Relaxed structures: Pm-3m RuAl(110) on F-43m BeTe(110)

11 cells of RuAl(110) on 6 of BeTe(110), with [1-13] along [1-1-1]; the film is strained by −1.0% and −1.0% in the plane and +0.9% along its normal. The learned potential PET-MAD placed the film on the substrate, for up to three pairs of terminations. DFT then relaxed up to 6 Å on each side of the interface, with the rest of the substrate held and the rest of the film rigid, and the same atoms of each slab alone.

The interface (66 Al, 60 Be, 66 Ru and 60 Te atoms), relaxed in r2SCAN+rVV10:
252
Lattice="7.983 5.6448 0 -7.983 11.2897 0 0 0 44.8" pbc="T T F"
Te 0.005 1.301 7.001
Te -3.986 6.946 7.001
Te 0.005 6.946 7.001
Te 3.997 6.946 7.001
Te -3.986 12.591 7.001
Te 0.005 12.591 7.001
Be 2.001 2.413 7.642
Be -1.991 8.058 7.642
Be 2.001 8.058 7.642
Be 5.992 8.058 7.642
Be -1.991 13.702 7.642
Be 2.001 13.702 7.642
Be 0.002 0.013 9.082
Be -3.989 5.658 9.082
Be 0.002 5.658 9.082
Be 3.994 5.658 9.082
Be -3.989 11.303 9.082
Be 0.002 11.303 9.082
Te -1.993 4.237 9.165
Te 1.998 4.237 9.165
Te 5.99 4.237 9.165
Te -5.985 9.882 9.165
Te -1.993 9.882 9.165
Te 1.998 9.882 9.165
Te 0.002 1.399 11.129
Te -3.99 7.044 11.129
Te 0.002 7.044 11.129
Te 3.993 7.044 11.129
Te -3.99 12.689 11.129
Te 0.002 12.689 11.129
Be 1.998 2.812 11.155
Be -1.994 8.457 11.155
Be 1.998 8.457 11.155
Be 5.989 8.457 11.155
Be -1.994 14.102 11.155
Be 1.998 14.102 11.155
Be 0 0 13.126
Te -1.996 4.234 13.126
Te 1.996 4.234 13.126
Te 5.987 4.234 13.126
Be -3.992 5.645 13.126
Be 0 5.645 13.126
Be 3.991 5.645 13.126
Te -5.987 9.879 13.126
Te -1.996 9.879 13.126
Te 1.996 9.879 13.126
Be -3.992 11.29 13.126
Be 0 11.29 13.126
Te 0 1.411 15.121
Be -1.996 2.822 15.121
Be 1.996 2.822 15.121
Te -3.991 7.056 15.121
Te 0 7.056 15.121
Te 3.991 7.056 15.121
Be -5.987 8.467 15.121
Be -1.996 8.467 15.121
Be 1.996 8.467 15.121
Te -3.992 12.701 15.121
Te 0 12.701 15.121
Be -1.996 14.112 15.121
Be 0 0 17.117
Te -1.996 4.234 17.117
Te 1.996 4.234 17.117
Te 5.987 4.234 17.117
Be -3.992 5.645 17.117
Be 0 5.645 17.117
Be 3.991 5.645 17.117
Te -5.987 9.879 17.117
Te -1.996 9.879 17.117
Te 1.996 9.879 17.117
Be -3.992 11.29 17.117
Be 0 11.29 17.117
Te 0 1.411 19.113
Be -1.996 2.822 19.113
Be 1.996 2.822 19.113
Te -3.991 7.056 19.113
Te 0 7.056 19.113
Te 3.991 7.056 19.113
Be -5.987 8.467 19.113
Be -1.996 8.467 19.113
Be 1.996 8.467 19.113
Te -3.992 12.701 19.113
Te 0 12.701 19.113
Be -1.996 14.112 19.113
Te 5.958 4.215 21.103
Te -1.959 4.303 21.09
Te 1.976 4.28 21.065
Be 3.981 5.621 21.082
Be -3.969 5.662 21.139
Te -6.003 9.873 21.058
Te -1.964 9.89 21.057
Te 2.027 9.874 21.148
Be 0.008 11.24 21.055
Be -4.004 11.261 21.096
Be -0.005 16.898 21.082
Be 0.027 5.75 21.209
Be 2.075 2.785 22.921
Be 6.019 8.37 22.873
Be 1.994 14.01 22.916
Te 0.034 1.42 23.033
Te -0.043 12.629 23.046
Be -2.129 13.95 22.97
Te 4.028 7.019 23.079
Te -3.858 7.224 23.083
Be -1.831 8.583 23.079
Te -4.109 12.541 23.142
Be 2.1 8.516 23.192
Te 0.087 7.082 23.362
Te 2.293 4.05 25.042
Te -6.636 9.502 24.989
Te -2.361 10.091 24.987
Te -2.024 15.354 25.016
Te -2.15 3.608 25.091
Te 2.538 10.345 25.095
Be 7.805 5.839 25.162
Be 4.674 6.414 25.387
Be -0.729 12.556 25.412
Be -3.871 7.522 25.544
Be -5.74 12.406 25.497
Be 0.101 5.7 25.591
Ru 4.126 4.848 26.932
Ru -0.285 14.196 26.924
Ru -6.803 11.12 27.035
Ru 5.59 7.544 27.078
Ru -1.737 11.525 27.098
Ru 2.672 2.408 27.171
Ru -1.008 4.424 27.207
Ru -3.167 8.957 27.151
Ru 3.303 11.957 27.172
Al 0.152 2.113 27.322
Al -2.075 6.692 27.299
Ru 0.51 7.071 27.334
Al 3.083 7.172 27.315
Al -0.666 9.279 27.339
Ru 1.834 9.38 27.327
Al 0.771 11.805 27.34
Al -2.807 13.792 27.35
Al 6.649 5.277 27.417
Al -5.652 8.664 27.367
Al 4.393 9.749 27.445
Al -4.278 11.342 27.356
Al 1.473 4.731 27.464
Al 4.838 6.173 29.318
Al -6.057 12.351 29.336
Al -1 12.859 29.314
Ru -2.067 15.164 29.312
Al 0.467 15.423 29.317
Al -1.708 3.109 29.383
Ru 0.818 3.375 29.405
Al 3.382 3.63 29.36
Ru -2.81 5.416 29.406
Al -0.269 5.69 29.41
Ru 2.315 5.935 29.395
Ru 7.383 6.467 29.384
Al -3.921 7.693 29.361
Ru -1.387 7.974 29.404
Ru 3.737 8.461 29.431
Ru -4.987 10.018 29.359
Al -2.459 10.285 29.367
Ru 0.069 10.542 29.405
Al 2.611 10.779 29.412
Ru -3.531 12.596 29.392
Ru 1.513 13.103 29.351
Al 1.175 8.23 29.53
Al 0.102 2.079 31.515
Ru 2.64 2.34 31.491
Ru -0.997 4.386 31.515
Al 1.554 4.642 31.506
Ru 4.101 4.907 31.482
Al 6.635 5.153 31.483
Al -2.091 6.697 31.512
Ru 0.451 6.938 31.533
Al 2.997 7.207 31.53
Ru 5.54 7.46 31.492
Al -5.72 8.748 31.486
Ru -3.18 9.002 31.5
Al -0.642 9.259 31.511
Ru 1.913 9.531 31.539
Al 4.453 9.784 31.511
Ru -6.794 11.054 31.48
Al -4.261 11.313 31.496
Ru -1.718 11.58 31.493
Al 0.816 11.835 31.5
Ru 3.351 12.092 31.501
Al -2.802 13.892 31.489
Ru -0.273 14.14 31.472
Al -1.719 3.105 33.618
Ru 0.822 3.362 33.632
Al 3.361 3.619 33.618
Ru -2.806 5.415 33.632
Al -0.268 5.671 33.618
Ru 2.274 5.928 33.632
Al 4.812 6.184 33.618
Ru 7.354 6.441 33.632
Al -3.896 7.724 33.618
Ru -1.355 7.98 33.632
Al 1.184 8.237 33.618
Ru 3.725 8.493 33.632
Ru -4.983 10.033 33.632
Al -2.445 10.29 33.618
Ru 0.097 10.546 33.632
Al 2.635 10.803 33.618
Al -6.073 12.342 33.618
Ru -3.532 12.599 33.632
Al -0.993 12.855 33.618
Ru 1.548 13.112 33.632
Ru -2.081 15.165 33.632
Al 0.458 15.421 33.618
Al 0.096 2.079 35.748
Ru 2.637 2.336 35.72
Ru -0.992 4.388 35.72
Al 1.548 4.645 35.748
Ru 4.088 4.902 35.72
Al 6.628 5.158 35.748
Al -2.081 6.697 35.748
Ru 0.459 6.954 35.72
Al 2.999 7.211 35.748
Ru 5.54 7.467 35.72
Al -5.71 8.75 35.748
Ru -3.169 9.007 35.72
Al -0.63 9.263 35.748
Ru 1.911 9.52 35.72
Al 4.451 9.777 35.748
Ru -6.798 11.06 35.72
Al -4.258 11.316 35.748
Ru -1.718 11.573 35.72
Al 0.822 11.829 35.748
Ru 3.362 12.086 35.72
Al -2.807 13.882 35.748
Ru -0.266 14.139 35.72
Al -1.717 3.107 37.81
Ru 0.825 3.364 37.842
Al 3.363 3.621 37.81
Ru -2.804 5.417 37.842
Al -0.266 5.673 37.81
Ru 2.276 5.93 37.842
Al 4.814 6.186 37.81
Ru 7.356 6.443 37.842
Al -3.894 7.726 37.81
Ru -1.352 7.983 37.842
Al 1.186 8.239 37.81
Ru 3.728 8.496 37.842
Ru -4.981 10.035 37.842
Al -2.443 10.292 37.81
Ru 0.099 10.549 37.842
Al 2.637 10.805 37.81
Al -6.072 12.345 37.81
Ru -3.53 12.601 37.842
Al -0.991 12.858 37.81
Ru 1.551 13.114 37.842
Ru -2.078 15.167 37.842
Al 0.46 15.424 37.81

The strained slab of Pm-3m RuAl(110) alone (66 Al and 66 Ru atoms), relaxed in r2SCAN+rVV10:
132
Lattice="7.983 5.6448 0 -7.983 11.2897 0 0 0 24" pbc="T T F"
Al 0.121 2.107 6.733
Ru 2.661 2.365 6.703
Ru -0.97 4.416 6.703
Al 1.569 4.674 6.733
Ru 4.11 4.929 6.703
Al 6.65 5.187 6.733
Al -2.057 6.726 6.733
Ru 0.483 6.984 6.704
Al 3.024 7.239 6.733
Ru 5.564 7.497 6.703
Al -5.686 8.778 6.734
Ru -3.146 9.035 6.704
Al -0.607 9.292 6.734
Ru 1.933 9.547 6.704
Al 4.472 9.805 6.733
Ru -6.776 11.087 6.703
Al -4.236 11.345 6.732
Ru -1.695 11.601 6.703
Al 0.845 11.858 6.733
Ru 3.386 12.115 6.703
Al -2.782 13.91 6.733
Ru -0.243 14.168 6.704
Al -1.695 3.134 8.819
Ru 0.845 3.39 8.83
Al 3.385 3.647 8.819
Ru -2.783 5.443 8.83
Al -0.243 5.699 8.818
Ru 2.297 5.956 8.83
Al 4.837 6.213 8.818
Ru 7.377 6.469 8.83
Al -3.872 7.752 8.818
Ru -1.332 8.009 8.83
Al 1.208 8.265 8.819
Ru 3.748 8.522 8.83
Ru -4.96 10.062 8.83
Al -2.42 10.318 8.818
Ru 0.12 10.575 8.83
Al 2.66 10.831 8.818
Al -6.049 12.37 8.818
Ru -3.509 12.627 8.83
Al -0.969 12.884 8.818
Ru 1.571 13.14 8.83
Ru -2.057 15.193 8.83
Al 0.483 15.45 8.819
Al 0.119 2.107 10.935
Ru 2.659 2.364 10.933
Ru -0.969 4.417 10.933
Al 1.571 4.673 10.935
Ru 4.111 4.93 10.933
Al 6.651 5.186 10.935
Al -2.058 6.726 10.935
Ru 0.482 6.982 10.933
Al 3.022 7.239 10.935
Ru 5.562 7.495 10.933
Al -5.687 8.779 10.935
Ru -3.147 9.035 10.933
Al -0.607 9.292 10.935
Ru 1.934 9.548 10.933
Al 4.473 9.805 10.935
Ru -6.775 11.088 10.933
Al -4.235 11.344 10.935
Ru -1.695 11.601 10.933
Al 0.845 11.857 10.935
Ru 3.385 12.114 10.933
Al -2.784 13.91 10.935
Ru -0.244 14.167 10.933
Al -1.696 3.133 13.05
Al 3.384 3.646 13.05
Al -0.245 5.699 13.05
Al 4.835 6.212 13.05
Al -3.873 7.752 13.05
Al 1.207 8.265 13.05
Al -2.422 10.318 13.05
Al 2.658 10.831 13.05
Al -6.051 12.37 13.05
Al -0.97 12.883 13.05
Al 0.481 15.449 13.05
Ru 0.845 3.39 13.064
Ru -2.783 5.442 13.064
Ru 2.297 5.956 13.064
Ru 7.377 6.469 13.064
Ru -1.332 8.008 13.064
Ru 3.748 8.521 13.064
Ru -4.96 10.061 13.064
Ru 0.119 10.574 13.064
Ru -3.509 12.627 13.064
Ru 1.571 13.14 13.064
Ru -2.058 15.193 13.064
Al 0.119 2.107 15.18
Ru 2.659 2.364 15.152
Ru -0.969 4.416 15.152
Al 1.571 4.673 15.18
Ru 4.111 4.929 15.152
Al 6.651 5.186 15.18
Al -2.058 6.725 15.18
Ru 0.482 6.982 15.152
Al 3.022 7.239 15.18
Ru 5.562 7.495 15.152
Al -5.687 8.778 15.18
Ru -3.146 9.035 15.152
Al -0.607 9.291 15.18
Ru 1.934 9.548 15.152
Al 4.473 9.804 15.18
Ru -6.775 11.088 15.152
Al -4.235 11.344 15.18
Ru -1.695 11.601 15.152
Al 0.845 11.857 15.18
Ru 3.385 12.114 15.152
Al -2.784 13.91 15.18
Ru -0.243 14.166 15.152
Al -1.694 3.135 17.242
Al 3.386 3.649 17.242
Al -0.243 5.701 17.242
Al 4.837 6.214 17.242
Al -3.871 7.754 17.242
Al 1.209 8.267 17.242
Al -2.42 10.32 17.242
Al 2.66 10.833 17.242
Al -6.049 12.372 17.242
Al -0.969 12.886 17.242
Al 0.483 15.451 17.242
Ru 0.848 3.392 17.274
Ru -2.781 5.445 17.274
Ru 2.299 5.958 17.274
Ru 7.379 6.471 17.274
Ru -1.329 8.011 17.274
Ru 3.751 8.524 17.274
Ru -4.958 10.063 17.274
Ru 0.122 10.576 17.274
Ru -3.507 12.629 17.274
Ru 1.573 13.142 17.274
Ru -2.055 15.195 17.274
